Relaxed structures: I4/mcm Zr2Ni(110) on R-3c Fe2O3(10-11)

1 cell of Zr2Ni(110) on 1 of Fe2O3(10-11), with [001] along [1-210]; the film is strained by +5.0% and −4.6% in the plane and −0.8% along its normal. The learned potential PET-MAD placed the film on the substrate, for up to three pairs of terminations. DFT then relaxed up to 6 Å on each side of the interface, with the rest of the substrate held and the rest of the film rigid, and the same atoms of each slab alone.

The interface (22 Fe, 6 Ni, 33 O and 12 Zr atoms), relaxed in r2SCAN+rVV10:
73
Lattice="4.9925 0 0 -2.4963 4.788 0 0 0 50.4" pbc="T T F"
O 1.427 3.452 7.544
Fe -0.068 2.819 8.297
O 3.701 1.431 8.401
Fe 2.179 4.597 8.739
O -0.977 4.341 9.029
O 0.792 2.045 9.848
Fe 2.459 1.177 9.945
O 1.395 4.576 10.503
Fe 0.003 3.211 11.084
O 3.238 2.472 11.274
O 1.717 0.174 11.736
Fe 2.49 4.228 12.097
O 1.017 2.842 12.612
Fe 2.496 1.468 12.974
O 4.225 0.705 13.333
O 3.263 3.248 13.806
Fe 0 2.485 14.165
O 1.534 1.105 14.6
Fe 2.496 4.512 15.036
O 0.767 3.749 15.395
O -0.767 1.504 15.867
Fe 2.496 0.742 16.226
O -1.534 4.149 16.662
Fe 0 2.769 17.097
O 1.729 2.006 17.456
O 0.767 4.549 17.929
Fe 2.496 3.786 18.288
O -0.962 2.406 18.723
Fe 2.496 1.026 19.159
O 0.767 0.263 19.518
O 1.729 2.806 19.99
Fe 0 2.043 20.349
O 3.458 0.663 20.785
Fe 2.496 4.071 21.221
O -0.767 3.308 21.579
O 0.767 1.063 22.052
Fe 2.496 0.3 22.411
O 1.534 3.708 22.846
Fe 0 2.327 23.282
O 3.263 1.564 23.641
O -0.767 4.107 24.114
Fe 2.491 3.367 24.492
O 0.989 1.995 24.904
Fe 2.533 0.591 25.303
O 1.732 4.611 25.756
O 3.309 2.29 26.261
Fe 0.08 1.596 26.514
O 1.474 0.201 26.9
Fe 2.644 3.597 27.465
O 0.805 2.896 27.747
Fe 0.151 4.639 28.346
O 4.377 0.424 28.751
O -1.477 3.042 29.286
O 1.666 1.024 29.569
Fe 0.345 2.403 29.627
Zr -2.127 4.578 30.627
Zr 3.009 1.621 30.955
Zr 0.523 3.168 32.322
Ni 1.746 0.744 33.028
Ni 4.307 0.725 33.034
Zr 3.035 3.167 33.842
Zr 0.556 1.669 35.326
Zr 0.566 4.745 35.3
Zr 3.068 3.194 36.807
Ni 1.82 0.801 37.577
Ni 4.317 0.8 37.577
Zr 0.57 3.196 38.337
Zr 3.062 1.674 39.869
Zr -1.931 4.713 39.865
Zr 0.569 3.194 41.263
Ni 1.812 0.807 42.086
Ni 4.309 0.806 42.087
Zr 3.065 3.204 42.758

The slab of R-3c Fe2O3(10-11) alone (22 Fe and 33 O atoms), relaxed in r2SCAN+rVV10:
55
Lattice="4.9925 0 0 -2.4963 4.788 0 0 0 35.84" pbc="T T F"
O 1.427 3.452 6.739
Fe -0.068 2.819 7.492
O 3.701 1.431 7.596
Fe 2.179 4.597 7.934
O -0.977 4.341 8.224
O 0.792 2.045 9.044
Fe 2.459 1.177 9.141
O 1.395 4.576 9.698
Fe 0.003 3.211 10.279
O 3.238 2.472 10.47
O 1.717 0.174 10.932
Fe 2.49 4.228 11.292
O 1.017 2.842 11.808
Fe 2.496 1.468 12.17
O 4.225 0.705 12.528
O 3.263 3.248 13.001
Fe 0 2.485 13.36
O 1.534 1.105 13.796
Fe 2.496 4.512 14.231
O 0.767 3.749 14.59
O -0.767 1.504 15.062
Fe 2.496 0.742 15.421
O -1.534 4.149 15.857
Fe 0 2.769 16.293
O 1.729 2.006 16.652
O 0.767 4.549 17.124
Fe 2.496 3.786 17.483
O -0.962 2.406 17.919
Fe 2.496 1.026 18.354
O 0.767 0.263 18.713
O 1.729 2.806 19.186
Fe 0 2.043 19.545
O 3.458 0.663 19.98
Fe 2.496 4.071 20.416
O -0.767 3.308 20.775
O 0.767 1.063 21.247
Fe 2.496 0.3 21.606
O 1.534 3.708 22.042
Fe 0 2.327 22.477
O 3.263 1.564 22.836
O -0.767 4.107 23.309
Fe 2.497 3.348 23.689
O 0.975 1.964 24.069
Fe 2.481 0.57 24.563
O 1.709 4.607 24.922
O 3.244 2.361 25.393
Fe -0.019 1.586 25.625
O 1.446 0.236 26.166
Fe 2.474 3.618 26.713
O 0.824 2.773 26.863
O 4.059 0.527 27.59
Fe 2.22 0.157 27.924
O -1.313 3.356 28.275
Fe -0.072 1.983 28.412
O 1.444 1.314 29.068

The strained slab of I4/mcm Zr2Ni(110) alone (6 Ni and 12 Zr atoms), relaxed in r2SCAN+rVV10:
18
Lattice="4.9925 0 0 -2.4963 4.788 0 0 0 25.6" pbc="T T F"
Zr 3.221 1.758 6.953
Zr -1.79 4.695 6.954
Zr 0.716 3.226 8.135
Ni 1.964 0.832 8.993
Ni 4.46 0.832 9.005
Zr 3.212 3.226 9.791
Zr 0.717 1.695 11.246
Zr 0.715 4.757 11.246
Zr 3.211 3.226 12.745
Ni 1.962 0.833 13.515
Ni 4.459 0.832 13.514
Zr 0.712 3.228 14.275
Zr 3.204 1.706 15.806
Zr -1.788 4.745 15.802
Zr 0.711 3.226 17.2
Ni 1.954 0.839 18.023
Ni 4.451 0.838 18.024
Zr 3.207 3.236 18.695

The interface (22 Fe, 6 Ni, 33 O and 12 Zr atoms), relaxed in r2SCAN+rVV10:
73
Lattice="4.9925 0 0 -2.4963 4.788 0 0 0 50.4" pbc="T T F"
O 1.427 3.452 7.522
Fe -0.068 2.819 8.275
O 3.701 1.431 8.379
Fe 2.179 4.597 8.717
O -0.977 4.341 9.007
O 0.792 2.045 9.827
Fe 2.459 1.177 9.923
O 1.395 4.576 10.481
Fe 0.003 3.211 11.062
O 3.238 2.472 11.252
O 1.717 0.174 11.715
Fe 2.49 4.228 12.075
O 1.017 2.842 12.591
Fe 2.496 1.468 12.952
O 4.225 0.705 13.311
O 3.263 3.248 13.784
Fe 0 2.485 14.143
O 1.534 1.105 14.578
Fe 2.496 4.512 15.014
O 0.767 3.749 15.373
O -0.767 1.504 15.845
Fe 2.496 0.742 16.204
O -1.534 4.149 16.64
Fe 0 2.769 17.076
O 1.729 2.006 17.434
O 0.767 4.549 17.907
Fe 2.496 3.786 18.266
O -0.962 2.406 18.701
Fe 2.496 1.026 19.137
O 0.767 0.263 19.496
O 1.729 2.806 19.968
Fe 0 2.043 20.327
O 3.458 0.663 20.763
Fe 2.496 4.071 21.199
O -0.767 3.308 21.558
O 0.767 1.063 22.03
Fe 2.496 0.3 22.389
O 1.534 3.708 22.825
Fe 0 2.327 23.26
O 3.263 1.564 23.619
O -0.767 4.107 24.092
Fe 2.5 3.323 24.442
O 0.974 1.946 24.909
Fe 2.529 0.567 25.319
O 1.745 4.565 25.691
O 3.327 2.302 26.168
Fe 0.057 1.56 26.592
O 1.569 0.159 26.947
Fe 2.55 3.571 27.343
O 0.865 2.781 27.834
O 4.263 0.474 28.259
Fe 0.048 4.492 28.525
O -1.384 3.116 29.031
Fe -0.047 1.606 29.67
O 1.775 0.978 29.82
Zr 2.484 2.752 30.63
Ni 1.383 0.221 31.59
Ni 3.82 0.214 31.621
Zr 0.035 2.557 32.52
Zr 2.578 4.08 33.846
Zr 2.562 0.952 33.909
Zr 0.077 2.495 35.4
Ni 1.334 0.106 36.161
Ni 3.83 0.107 36.161
Zr 2.582 2.501 36.933
Zr 0.082 0.974 38.437
Zr 0.082 4.025 38.437
Zr 2.579 2.501 39.924
Ni 1.333 0.111 40.71
Ni 3.827 0.11 40.71
Zr 0.083 2.502 41.61
Zr 2.578 1.057 42.775
Zr 2.58 3.956 42.761

The strained slab of I4/mcm Zr2Ni(110) alone (6 Ni and 12 Zr atoms), relaxed in r2SCAN+rVV10:
18
Lattice="4.9925 0 0 -2.4963 4.788 0 0 0 25.6" pbc="T T F"
Zr 2.734 2.324 6.957
Ni -1.009 4.716 7.548
Ni 1.486 4.716 7.566
Zr 0.238 2.321 8.446
Zr 2.734 0.794 9.813
Zr 2.737 3.847 9.814
Zr 0.239 2.32 11.351
Ni -1.009 4.714 12.082
Ni 1.487 4.715 12.082
Zr 2.735 2.321 12.854
Zr 0.235 0.793 14.358
Zr 0.236 3.845 14.357
Zr 2.733 2.32 15.844
Ni -1.01 4.719 16.63
Ni 1.484 4.718 16.63
Zr 0.236 2.322 17.531
Zr 2.732 0.877 18.695
Zr 2.734 3.776 18.682
